Relaxed structures from a DFT study of these cases:
- a 2-atom Bi cluster on Mo(110)
- a single Bi adatom on Mo(110)
- a 3-atom Bi cluster on Mo(110)
- a 4-atom Bi cluster on Mo(110)
- a 5-atom Bi cluster on Mo(110)
- a 6-atom Bi cluster on Mo(110)

They can include metastable forms and reference structures, such as a clean host or a free molecule. Learned potentials proposed many of the starting structures, and made any amorphous part.

A slab (BiMo96), relaxed in r2SCAN+rVV10 with the first 48 atoms held:
97
Lattice="10.8887 -7.6995 0 7.2591 10.266 0 0 0 25.2" pbc="T T F"
Mo 7.259 -5.133 2
Mo 9.981 -5.133 2
Mo 3.63 -2.566 2
Mo 6.352 -2.566 2
Mo 9.074 -2.566 2
Mo 11.796 -2.566 2
Mo 0 0 2
Mo 2.722 0 2
Mo 5.444 0 2
Mo 8.166 0 2
Mo 10.889 0 2
Mo 13.611 0 2
Mo 1.815 2.566 2
Mo 4.537 2.566 2
Mo 7.259 2.566 2
Mo 9.981 2.566 2
Mo 12.704 2.566 2
Mo 15.426 2.566 2
Mo 3.63 5.133 2
Mo 6.352 5.133 2
Mo 9.074 5.133 2
Mo 11.796 5.133 2
Mo 5.444 7.7 2
Mo 8.166 7.7 2
Mo 9.074 -6.416 4.223
Mo 5.444 -3.85 4.223
Mo 8.166 -3.85 4.223
Mo 10.889 -3.85 4.223
Mo 1.815 -1.283 4.223
Mo 4.537 -1.283 4.223
Mo 7.259 -1.283 4.223
Mo 9.981 -1.283 4.223
Mo 12.704 -1.283 4.223
Mo 0.907 1.283 4.223
Mo 3.63 1.283 4.223
Mo 6.352 1.283 4.223
Mo 9.074 1.283 4.223
Mo 11.796 1.283 4.223
Mo 14.518 1.283 4.223
Mo 2.722 3.85 4.223
Mo 5.444 3.85 4.223
Mo 8.166 3.85 4.223
Mo 10.889 3.85 4.223
Mo 13.611 3.85 4.223
Mo 4.537 6.416 4.223
Mo 7.259 6.416 4.223
Mo 9.981 6.416 4.223
Mo 6.352 8.983 4.223
Mo 9.982 -5.134 6.45
Mo 11.799 -2.564 6.45
Mo 2.721 0.001 6.45
Mo 8.156 -0.015 6.426
Mo 1.816 2.568 6.449
Mo 4.538 2.57 6.449
Mo 15.424 2.563 6.45
Mo 11.807 5.148 6.426
Mo 8.163 7.697 6.449
Mo 7.258 10.265 6.449
Mo 7.262 -5.132 6.455
Mo 3.63 -2.563 6.455
Mo 6.352 -2.567 6.452
Mo 9.074 -2.569 6.455
Mo 5.441 -0.001 6.455
Mo 10.885 0 6.46
Mo 13.604 0.005 6.458
Mo 7.26 2.563 6.461
Mo 9.981 2.567 6.455
Mo 12.702 2.57 6.46
Mo 3.632 5.136 6.457
Mo 6.359 5.128 6.458
Mo 9.078 5.133 6.46
Mo 5.443 7.697 6.457
Mo 8.171 -3.853 8.589
Mo 10.9 -3.851 8.581
Mo 4.532 -1.28 8.589
Mo 7.261 -1.28 8.568
Mo 9.989 -1.291 8.59
Mo 12.695 -1.273 8.586
Mo 9.029 1.22 8.592
Mo 0.907 1.284 8.58
Mo 3.624 1.292 8.581
Mo 6.342 1.288 8.589
Mo 14.505 1.288 8.587
Mo 2.723 3.85 8.585
Mo 5.456 3.843 8.587
Mo 13.621 3.845 8.59
Mo 16.338 3.84 8.581
Mo 10.933 3.913 8.592
Mo 4.538 6.416 8.583
Mo 7.269 6.407 8.587
Mo 9.974 6.424 8.589
Mo 12.701 6.413 8.568
Mo 6.352 8.982 8.585
Mo 9.064 8.985 8.581
Mo 11.795 1.284 8.655
Mo 8.168 3.849 8.657
Bi 9.992 2.559 10.853

A slab (BiMo96), relaxed in RPBE with the first 48 atoms held:
97
Lattice="10.9981 -7.7769 0 7.3321 10.3691 0 0 0 25.4533" pbc="T T F"
Mo 7.332 -5.185 2.02
Mo 10.081 -5.185 2.02
Mo 3.667 -2.592 2.02
Mo 6.416 -2.592 2.02
Mo 9.165 -2.592 2.02
Mo 11.915 -2.592 2.02
Mo 0 0 2.02
Mo 2.749 0 2.02
Mo 5.499 0 2.02
Mo 8.248 0 2.02
Mo 10.998 0 2.02
Mo 13.748 0 2.02
Mo 1.833 2.592 2.02
Mo 4.583 2.592 2.02
Mo 7.332 2.592 2.02
Mo 10.081 2.592 2.02
Mo 12.832 2.592 2.02
Mo 15.581 2.592 2.02
Mo 3.667 5.185 2.02
Mo 6.416 5.185 2.02
Mo 9.165 5.185 2.02
Mo 11.915 5.185 2.02
Mo 5.499 7.777 2.02
Mo 8.248 7.777 2.02
Mo 9.165 -6.481 4.265
Mo 5.499 -3.889 4.265
Mo 8.248 -3.889 4.265
Mo 10.998 -3.889 4.265
Mo 1.833 -1.296 4.265
Mo 4.583 -1.296 4.265
Mo 7.332 -1.296 4.265
Mo 10.081 -1.296 4.265
Mo 12.832 -1.296 4.265
Mo 0.916 1.296 4.265
Mo 3.667 1.296 4.265
Mo 6.416 1.296 4.265
Mo 9.165 1.296 4.265
Mo 11.915 1.296 4.265
Mo 14.664 1.296 4.265
Mo 2.749 3.889 4.265
Mo 5.499 3.889 4.265
Mo 8.248 3.889 4.265
Mo 10.998 3.889 4.265
Mo 13.748 3.889 4.265
Mo 4.583 6.48 4.265
Mo 7.332 6.48 4.265
Mo 10.081 6.48 4.265
Mo 6.416 9.073 4.265
Mo 7.335 -5.184 6.521
Mo 10.084 -5.186 6.517
Mo 3.665 -2.589 6.521
Mo 6.415 -2.592 6.519
Mo 9.166 -2.596 6.521
Mo 11.918 -2.589 6.517
Mo 2.748 0.001 6.518
Mo 5.496 0 6.521
Mo 8.238 -0.016 6.491
Mo 10.994 0 6.527
Mo 13.739 0.006 6.525
Mo 1.834 2.594 6.515
Mo 4.585 2.596 6.517
Mo 7.334 2.589 6.527
Mo 10.082 2.592 6.519
Mo 12.829 2.596 6.527
Mo 15.578 2.588 6.517
Mo 3.668 5.187 6.523
Mo 6.424 5.179 6.525
Mo 9.169 5.184 6.527
Mo 11.925 5.2 6.491
Mo 5.497 7.774 6.523
Mo 8.245 7.773 6.517
Mo 7.331 10.367 6.515
Mo 7.334 -1.293 8.647
Mo 12.829 6.478 8.647
Mo 8.252 -3.891 8.665
Mo 11.007 -3.89 8.662
Mo 4.579 -1.293 8.665
Mo 10.088 -1.302 8.669
Mo 12.821 -1.284 8.668
Mo 9.122 1.235 8.673
Mo 0.916 1.296 8.662
Mo 3.661 1.304 8.662
Mo 6.408 1.301 8.669
Mo 11.912 1.298 8.737
Mo 14.649 1.302 8.667
Mo 2.749 3.888 8.662
Mo 5.514 3.882 8.668
Mo 8.251 3.886 8.737
Mo 11.041 3.95 8.673
Mo 13.755 3.884 8.669
Mo 16.502 3.88 8.662
Mo 4.582 6.481 8.663
Mo 7.343 6.469 8.668
Mo 10.075 6.486 8.669
Mo 6.416 9.073 8.662
Mo 9.156 9.075 8.662
Bi 10.082 2.592 10.981

A slab (BiMo96), relaxed in PBEsol with the first 48 atoms held:
97
Lattice="10.8412 -7.6659 0 7.2275 10.2212 0 0 0 25.0901" pbc="T T F"
Mo 7.227 -5.111 1.991
Mo 9.938 -5.111 1.991
Mo 3.614 -2.555 1.991
Mo 6.324 -2.555 1.991
Mo 9.034 -2.555 1.991
Mo 11.745 -2.555 1.991
Mo 0 0 1.991
Mo 2.71 0 1.991
Mo 5.42 0 1.991
Mo 8.13 0 1.991
Mo 10.841 0 1.991
Mo 13.552 0 1.991
Mo 1.807 2.555 1.991
Mo 4.517 2.555 1.991
Mo 7.227 2.555 1.991
Mo 9.937 2.555 1.991
Mo 12.649 2.555 1.991
Mo 15.359 2.555 1.991
Mo 3.614 5.111 1.991
Mo 6.324 5.111 1.991
Mo 9.035 5.111 1.991
Mo 11.745 5.111 1.991
Mo 5.42 7.666 1.991
Mo 8.13 7.666 1.991
Mo 9.034 -6.388 4.205
Mo 5.42 -3.833 4.205
Mo 8.13 -3.833 4.205
Mo 10.841 -3.833 4.205
Mo 1.807 -1.277 4.205
Mo 4.517 -1.277 4.205
Mo 7.227 -1.278 4.205
Mo 9.938 -1.278 4.205
Mo 12.649 -1.277 4.205
Mo 0.903 1.277 4.205
Mo 3.614 1.277 4.205
Mo 6.324 1.277 4.205
Mo 9.034 1.277 4.205
Mo 11.745 1.277 4.205
Mo 14.455 1.277 4.205
Mo 2.71 3.833 4.205
Mo 5.42 3.833 4.205
Mo 8.13 3.833 4.205
Mo 10.841 3.833 4.205
Mo 13.552 3.833 4.205
Mo 4.517 6.388 4.205
Mo 7.227 6.388 4.205
Mo 9.938 6.388 4.205
Mo 6.324 8.944 4.205
Mo 7.23 -5.111 6.424
Mo 9.939 -5.112 6.42
Mo 3.612 -2.553 6.424
Mo 6.324 -2.555 6.423
Mo 9.036 -2.558 6.424
Mo 11.748 -2.552 6.42
Mo 2.709 0.001 6.42
Mo 5.418 0.001 6.424
Mo 8.12 -0.015 6.394
Mo 10.838 0 6.43
Mo 13.544 0.005 6.428
Mo 1.808 2.557 6.418
Mo 4.519 2.56 6.42
Mo 7.229 2.553 6.43
Mo 9.938 2.555 6.42
Mo 12.647 2.558 6.43
Mo 15.357 2.551 6.42
Mo 3.616 5.114 6.425
Mo 6.332 5.105 6.428
Mo 9.037 5.11 6.43
Mo 11.755 5.126 6.394
Mo 5.418 7.663 6.425
Mo 8.128 7.663 6.42
Mo 7.226 10.219 6.418
Mo 8.134 -3.835 8.541
Mo 10.85 -3.835 8.539
Mo 4.513 -1.275 8.54
Mo 7.229 -1.275 8.527
Mo 9.945 -1.287 8.548
Mo 12.638 -1.267 8.545
Mo 8.989 1.214 8.54
Mo 0.903 1.278 8.539
Mo 3.609 1.285 8.54
Mo 6.313 1.282 8.548
Mo 14.441 1.284 8.545
Mo 2.71 3.833 8.538
Mo 5.434 3.827 8.545
Mo 13.562 3.829 8.548
Mo 16.266 3.826 8.539
Mo 10.886 3.897 8.54
Mo 4.517 6.388 8.54
Mo 7.238 6.377 8.545
Mo 9.93 6.397 8.548
Mo 12.646 6.386 8.527
Mo 6.324 8.944 8.538
Mo 9.026 8.946 8.54
Mo 11.741 1.28 8.613
Mo 8.134 3.83 8.612
Bi 9.938 2.556 10.799

A slab (Bi2Mo96), relaxed in r2SCAN+rVV10 with the first 48 atoms held:
98
Lattice="10.8887 -7.6995 0 7.2591 10.266 0 0 0 25.2" pbc="T T F"
Mo 7.259 -5.133 2
Mo 9.981 -5.133 2
Mo 3.63 -2.566 2
Mo 6.352 -2.566 2
Mo 9.074 -2.566 2
Mo 11.796 -2.566 2
Mo 0 0 2
Mo 2.722 0 2
Mo 5.444 0 2
Mo 8.166 0 2
Mo 10.889 0 2
Mo 13.611 0 2
Mo 1.815 2.566 2
Mo 4.537 2.566 2
Mo 7.259 2.566 2
Mo 9.981 2.566 2
Mo 12.704 2.566 2
Mo 15.426 2.566 2
Mo 3.63 5.133 2
Mo 6.352 5.133 2
Mo 9.074 5.133 2
Mo 11.796 5.133 2
Mo 5.444 7.7 2
Mo 8.166 7.7 2
Mo 9.074 -6.416 4.223
Mo 5.444 -3.85 4.223
Mo 8.166 -3.85 4.223
Mo 10.889 -3.85 4.223
Mo 1.815 -1.283 4.223
Mo 4.537 -1.283 4.223
Mo 7.259 -1.283 4.223
Mo 9.981 -1.283 4.223
Mo 12.704 -1.283 4.223
Mo 0.907 1.283 4.223
Mo 3.63 1.283 4.223
Mo 6.352 1.283 4.223
Mo 9.074 1.283 4.223
Mo 11.796 1.283 4.223
Mo 14.518 1.283 4.223
Mo 2.722 3.85 4.223
Mo 5.444 3.85 4.223
Mo 8.166 3.85 4.223
Mo 10.889 3.85 4.223
Mo 13.611 3.85 4.223
Mo 4.537 6.416 4.223
Mo 7.259 6.416 4.223
Mo 9.981 6.416 4.223
Mo 6.352 8.983 4.223
Mo 9.981 -5.133 6.449
Mo 12.703 -5.129 6.45
Mo 3.639 -2.553 6.42
Mo 9.078 -2.565 6.45
Mo 5.435 -0.013 6.42
Mo 7.253 2.558 6.431
Mo 18.144 2.565 6.45
Mo 9.08 5.142 6.431
Mo 14.518 5.129 6.45
Mo 6.356 -2.57 6.456
Mo 11.8 -2.561 6.454
Mo 2.717 0.003 6.456
Mo 8.167 -0.005 6.456
Mo 10.882 0.01 6.458
Mo 13.611 0 6.464
Mo 4.532 2.565 6.455
Mo 9.975 2.571 6.464
Mo 12.692 2.57 6.458
Mo 15.422 2.561 6.454
Mo 3.641 5.13 6.458
Mo 6.358 5.129 6.464
Mo 11.801 5.134 6.455
Mo 5.451 7.689 6.458
Mo 8.166 7.705 6.455
Mo 4.537 -1.283 8.549
Mo 9.075 -6.415 8.583
Mo 11.783 -6.407 8.582
Mo 5.451 -3.855 8.596
Mo 8.179 -3.859 8.582
Mo 10.888 -3.851 8.583
Mo 1.807 -1.279 8.596
Mo 7.267 -1.288 8.596
Mo 9.983 -1.277 8.585
Mo 12.704 -1.283 8.582
Mo 6.31 1.224 8.557
Mo 3.622 1.289 8.596
Mo 11.759 1.309 8.596
Mo 14.518 1.282 8.582
Mo 8.166 3.85 8.593
Mo 13.606 3.846 8.585
Mo 2.727 3.853 8.585
Mo 4.573 6.39 8.596
Mo 10.023 6.475 8.557
Mo 6.35 8.977 8.585
Mo 9.065 1.266 8.66
Mo 5.431 3.836 8.66
Mo 10.902 3.864 8.66
Mo 7.268 6.433 8.66
Bi 7.18 2.452 10.898
Bi 9.155 5.246 10.898

A slab (Bi2Mo96), relaxed in r2SCAN+rVV10 with the first 48 atoms held:
98
Lattice="10.8887 -7.6995 0 7.2591 10.266 0 0 0 25.2" pbc="T T F"
Mo 7.259 -5.133 2
Mo 9.981 -5.133 2
Mo 3.63 -2.566 2
Mo 6.352 -2.566 2
Mo 9.074 -2.566 2
Mo 11.796 -2.566 2
Mo 0 0 2
Mo 2.722 0 2
Mo 5.444 0 2
Mo 8.166 0 2
Mo 10.889 0 2
Mo 13.611 0 2
Mo 1.815 2.566 2
Mo 4.537 2.566 2
Mo 7.259 2.566 2
Mo 9.981 2.566 2
Mo 12.704 2.566 2
Mo 15.426 2.566 2
Mo 3.63 5.133 2
Mo 6.352 5.133 2
Mo 9.074 5.133 2
Mo 11.796 5.133 2
Mo 5.444 7.7 2
Mo 8.166 7.7 2
Mo 9.074 -6.416 4.223
Mo 5.444 -3.85 4.223
Mo 8.166 -3.85 4.223
Mo 10.889 -3.85 4.223
Mo 1.815 -1.283 4.223
Mo 4.537 -1.283 4.223
Mo 7.259 -1.283 4.223
Mo 9.981 -1.283 4.223
Mo 12.704 -1.283 4.223
Mo 0.907 1.283 4.223
Mo 3.63 1.283 4.223
Mo 6.352 1.283 4.223
Mo 9.074 1.283 4.223
Mo 11.796 1.283 4.223
Mo 14.518 1.283 4.223
Mo 2.722 3.85 4.223
Mo 5.444 3.85 4.223
Mo 8.166 3.85 4.223
Mo 10.889 3.85 4.223
Mo 13.611 3.85 4.223
Mo 4.537 6.416 4.223
Mo 7.259 6.416 4.223
Mo 9.981 6.416 4.223
Mo 6.352 8.983 4.223
Mo 9.978 -5.136 6.448
Mo 9.072 -2.567 6.449
Mo 11.797 -2.566 6.449
Mo 3.634 -2.548 6.439
Mo 2.736 0.021 6.42
Mo 10.892 0.003 6.447
Mo 7.245 2.545 6.419
Mo 6.347 5.115 6.439
Mo 12.703 -5.128 6.452
Mo 6.351 -2.568 6.451
Mo 0.002 0 6.459
Mo 5.449 -0.003 6.455
Mo 8.168 -0.006 6.452
Mo 13.61 0.004 6.451
Mo 4.533 2.57 6.454
Mo 9.98 2.567 6.459
Mo 12.699 2.571 6.455
Mo 15.43 2.562 6.455
Mo 3.629 5.134 6.451
Mo 9.075 5.142 6.464
Mo 11.788 5.141 6.467
Mo 14.519 5.128 6.451
Mo 5.452 7.692 6.467
Mo 8.165 7.69 6.464
Mo 11.773 -6.409 8.592
Mo 8.169 -3.852 8.578
Mo 10.885 -3.855 8.578
Mo 5.443 -3.848 8.59
Mo 13.602 -3.842 8.592
Mo 4.552 -1.289 8.579
Mo 7.268 -1.291 8.592
Mo 9.985 -1.278 8.578
Mo 12.701 -1.281 8.578
Mo 1.868 -1.231 8.576
Mo 3.622 1.28 8.567
Mo 6.359 1.285 8.567
Mo 9.096 1.276 8.591
Mo 11.784 1.298 8.593
Mo 14.522 1.278 8.588
Mo 17.219 1.279 8.641
Mo 8.113 3.797 8.576
Mo 16.344 3.834 8.593
Mo 5.429 3.855 8.578
Mo 10.91 3.853 8.641
Mo 13.606 3.855 8.588
Mo 4.538 6.415 8.59
Mo 7.22 6.359 8.669
Mo 10.02 6.473 8.669
Bi 9.113 4.887 10.933
Bi 8.125 7.946 10.934

A slab (Bi2Mo96), relaxed in RPBE with the first 48 atoms held:
98
Lattice="10.9981 -7.7769 0 7.3321 10.3691 0 0 0 25.4533" pbc="T T F"
Mo 7.332 -5.185 2.02
Mo 10.081 -5.185 2.02
Mo 3.667 -2.592 2.02
Mo 6.416 -2.592 2.02
Mo 9.165 -2.592 2.02
Mo 11.915 -2.592 2.02
Mo 0 0 2.02
Mo 2.749 0 2.02
Mo 5.499 0 2.02
Mo 8.248 0 2.02
Mo 10.998 0 2.02
Mo 13.748 0 2.02
Mo 1.833 2.592 2.02
Mo 4.583 2.592 2.02
Mo 7.332 2.592 2.02
Mo 10.081 2.592 2.02
Mo 12.832 2.592 2.02
Mo 15.581 2.592 2.02
Mo 3.667 5.185 2.02
Mo 6.416 5.185 2.02
Mo 9.165 5.185 2.02
Mo 11.915 5.185 2.02
Mo 5.499 7.777 2.02
Mo 8.248 7.777 2.02
Mo 9.165 -6.481 4.265
Mo 5.499 -3.889 4.265
Mo 8.248 -3.889 4.265
Mo 10.998 -3.889 4.265
Mo 1.833 -1.296 4.265
Mo 4.583 -1.296 4.265
Mo 7.332 -1.296 4.265
Mo 10.081 -1.296 4.265
Mo 12.832 -1.296 4.265
Mo 0.916 1.296 4.265
Mo 3.667 1.296 4.265
Mo 6.416 1.296 4.265
Mo 9.165 1.296 4.265
Mo 11.915 1.296 4.265
Mo 14.664 1.296 4.265
Mo 2.749 3.889 4.265
Mo 5.499 3.889 4.265
Mo 8.248 3.889 4.265
Mo 10.998 3.889 4.265
Mo 13.748 3.889 4.265
Mo 4.583 6.48 4.265
Mo 7.332 6.48 4.265
Mo 10.081 6.48 4.265
Mo 6.416 9.073 4.265
Mo 10.082 -5.184 6.515
Mo 12.832 -5.18 6.516
Mo 3.676 -2.578 6.483
Mo 6.42 -2.596 6.52
Mo 9.169 -2.59 6.516
Mo 11.919 -2.586 6.52
Mo 2.745 0.003 6.52
Mo 5.489 -0.015 6.483
Mo 8.246 -0.004 6.521
Mo 10.989 0.013 6.524
Mo 13.748 0 6.529
Mo 4.58 2.589 6.521
Mo 7.326 2.584 6.494
Mo 10.071 2.6 6.53
Mo 12.816 2.596 6.524
Mo 15.576 2.586 6.52
Mo 18.327 2.59 6.516
Mo 3.681 5.18 6.524
Mo 6.426 5.177 6.53
Mo 9.171 5.193 6.494
Mo 11.918 5.188 6.521
Mo 14.663 5.18 6.516
Mo 5.508 7.764 6.524
Mo 8.251 7.781 6.521
Mo 4.582 -1.296 8.625
Mo 6.379 1.244 8.643
Mo 10.118 6.532 8.642
Mo 9.166 -6.479 8.66
Mo 11.903 -6.472 8.661
Mo 8.261 -3.897 8.661
Mo 10.997 -3.89 8.66
Mo 7.339 -1.298 8.672
Mo 10.079 -1.288 8.664
Mo 12.831 -1.297 8.656
Mo 3.662 1.302 8.672
Mo 9.156 1.28 8.741
Mo 11.873 1.326 8.674
Mo 14.665 1.297 8.656
Mo 2.758 3.889 8.664
Mo 5.487 3.875 8.741
Mo 8.249 3.888 8.685
Mo 11.011 3.902 8.741
Mo 13.739 3.888 8.664
Mo 4.624 6.451 8.674
Mo 7.341 6.497 8.741
Mo 12.835 6.475 8.672
Mo 6.418 9.065 8.664
Mo 9.158 9.074 8.672
Bi 7.245 2.473 11.031
Bi 9.249 5.306 11.031

A slab (Bi2Mo96), relaxed in PBEsol with the first 48 atoms held:
98
Lattice="10.8412 -7.6659 0 7.2275 10.2212 0 0 0 25.0901" pbc="T T F"
Mo 7.227 -5.111 1.991
Mo 9.938 -5.111 1.991
Mo 3.614 -2.555 1.991
Mo 6.324 -2.555 1.991
Mo 9.034 -2.555 1.991
Mo 11.745 -2.555 1.991
Mo 0 0 1.991
Mo 2.71 0 1.991
Mo 5.42 0 1.991
Mo 8.13 0 1.991
Mo 10.841 0 1.991
Mo 13.552 0 1.991
Mo 1.807 2.555 1.991
Mo 4.517 2.555 1.991
Mo 7.227 2.555 1.991
Mo 9.937 2.555 1.991
Mo 12.649 2.555 1.991
Mo 15.359 2.555 1.991
Mo 3.614 5.111 1.991
Mo 6.324 5.111 1.991
Mo 9.035 5.111 1.991
Mo 11.745 5.111 1.991
Mo 5.42 7.666 1.991
Mo 8.13 7.666 1.991
Mo 9.034 -6.388 4.205
Mo 5.42 -3.833 4.205
Mo 8.13 -3.833 4.205
Mo 10.841 -3.833 4.205
Mo 1.807 -1.277 4.205
Mo 4.517 -1.277 4.205
Mo 7.227 -1.278 4.205
Mo 9.938 -1.278 4.205
Mo 12.649 -1.277 4.205
Mo 0.903 1.277 4.205
Mo 3.614 1.277 4.205
Mo 6.324 1.277 4.205
Mo 9.034 1.277 4.205
Mo 11.745 1.277 4.205
Mo 14.455 1.277 4.205
Mo 2.71 3.833 4.205
Mo 5.42 3.833 4.205
Mo 8.13 3.833 4.205
Mo 10.841 3.833 4.205
Mo 13.552 3.833 4.205
Mo 4.517 6.388 4.205
Mo 7.227 6.388 4.205
Mo 9.938 6.388 4.205
Mo 6.324 8.944 4.205
Mo 9.938 -5.111 6.418
Mo 12.649 -5.107 6.418
Mo 6.329 -2.559 6.426
Mo 9.038 -2.553 6.418
Mo 3.623 -2.543 6.39
Mo 11.749 -2.549 6.422
Mo 2.706 0.003 6.426
Mo 5.412 -0.013 6.39
Mo 8.132 -0.004 6.425
Mo 10.835 0.011 6.426
Mo 13.552 0 6.429
Mo 7.221 2.546 6.394
Mo 15.354 2.549 6.422
Mo 4.513 2.554 6.425
Mo 9.931 2.56 6.433
Mo 12.636 2.558 6.426
Mo 18.065 2.553 6.418
Mo 3.626 5.108 6.427
Mo 6.331 5.106 6.433
Mo 9.041 5.12 6.394
Mo 11.749 5.111 6.425
Mo 14.454 5.107 6.418
Mo 5.427 7.655 6.426
Mo 8.13 7.67 6.425
Mo 9.034 -6.388 8.536
Mo 11.734 -6.38 8.539
Mo 8.142 -3.841 8.538
Mo 10.841 -3.833 8.536
Mo 4.517 -1.278 8.507
Mo 9.936 -1.272 8.542
Mo 12.649 -1.276 8.533
Mo 6.286 1.224 8.51
Mo 14.454 1.277 8.533
Mo 2.717 3.833 8.542
Mo 8.131 3.833 8.532
Mo 13.545 3.833 8.542
Mo 9.976 6.442 8.51
Mo 6.326 8.938 8.542
Mo 5.431 -3.84 8.552
Mo 1.797 -1.27 8.552
Mo 7.238 -1.285 8.552
Mo 3.604 1.285 8.552
Mo 9.028 1.258 8.616
Mo 11.708 1.303 8.551
Mo 5.404 3.82 8.616
Mo 10.857 3.846 8.616
Mo 4.554 6.363 8.551
Mo 7.234 6.408 8.617
Bi 7.159 2.464 10.844
Bi 9.099 5.205 10.845

A slab (Bi3Mo96), relaxed in r2SCAN+rVV10 with the first 48 atoms held:
99
Lattice="10.8887 -7.6995 0 7.2591 10.266 0 0 0 25.2" pbc="T T F"
Mo 7.259 -5.133 2
Mo 9.981 -5.133 2
Mo 3.63 -2.566 2
Mo 6.352 -2.566 2
Mo 9.074 -2.566 2
Mo 11.796 -2.566 2
Mo 0 0 2
Mo 2.722 0 2
Mo 5.444 0 2
Mo 8.166 0 2
Mo 10.889 0 2
Mo 13.611 0 2
Mo 1.815 2.566 2
Mo 4.537 2.566 2
Mo 7.259 2.566 2
Mo 9.981 2.566 2
Mo 12.704 2.566 2
Mo 15.426 2.566 2
Mo 3.63 5.133 2
Mo 6.352 5.133 2
Mo 9.074 5.133 2
Mo 11.796 5.133 2
Mo 5.444 7.7 2
Mo 8.166 7.7 2
Mo 9.074 -6.416 4.223
Mo 5.444 -3.85 4.223
Mo 8.166 -3.85 4.223
Mo 10.889 -3.85 4.223
Mo 1.815 -1.283 4.223
Mo 4.537 -1.283 4.223
Mo 7.259 -1.283 4.223
Mo 9.981 -1.283 4.223
Mo 12.704 -1.283 4.223
Mo 0.907 1.283 4.223
Mo 3.63 1.283 4.223
Mo 6.352 1.283 4.223
Mo 9.074 1.283 4.223
Mo 11.796 1.283 4.223
Mo 14.518 1.283 4.223
Mo 2.722 3.85 4.223
Mo 5.444 3.85 4.223
Mo 8.166 3.85 4.223
Mo 10.889 3.85 4.223
Mo 13.611 3.85 4.223
Mo 4.537 6.416 4.223
Mo 7.259 6.416 4.223
Mo 9.981 6.416 4.223
Mo 6.352 8.983 4.223
Mo 9.078 -2.55 6.439
Mo 11.795 -2.568 6.45
Mo 5.458 0.01 6.439
Mo 8.184 0.025 6.418
Mo 12.691 2.549 6.419
Mo 1.812 2.563 6.444
Mo 4.537 2.565 6.45
Mo 3.629 5.132 6.448
Mo 9.062 5.115 6.419
Mo 5.448 7.705 6.444
Mo 7.256 -5.122 6.466
Mo 9.974 -5.128 6.466
Mo 3.641 -2.566 6.466
Mo 6.341 -2.581 6.463
Mo 0 0 6.454
Mo 2.729 -0.005 6.466
Mo 10.896 -0.005 6.453
Mo 13.613 -0.002 6.451
Mo 7.253 2.572 6.452
Mo 9.981 2.566 6.453
Mo 15.424 2.566 6.459
Mo 6.349 5.134 6.451
Mo 11.787 5.12 6.452
Mo 8.167 7.698 6.459
Mo 9.103 -6.417 8.639
Mo 10.891 -3.847 8.593
Mo 1.805 -1.256 8.639
Mo 9.998 -1.301 8.582
Mo 12.71 -1.287 8.59
Mo 7.297 -1.23 8.568
Mo 0.907 1.284 8.595
Mo 3.632 1.286 8.593
Mo 6.33 1.293 8.582
Mo 9.071 1.279 8.564
Mo 11.809 1.28 8.568
Mo 14.535 1.279 8.588
Mo 2.721 3.848 8.572
Mo 10.883 3.841 8.585
Mo 13.552 3.81 8.581
Mo 5.439 3.854 8.59
Mo 8.16 3.861 8.568
Mo 9.963 6.348 8.581
Mo 4.543 6.424 8.576
Mo 7.249 6.431 8.588
Mo 6.358 8.992 8.596
Mo 8.204 -3.804 8.656
Mo 4.567 -1.232 8.656
Mo 12.674 6.374 8.724
Bi 14.618 4.849 10.937
Bi 10.588 7.698 10.937
Bi 6.556 -2.275 11.017
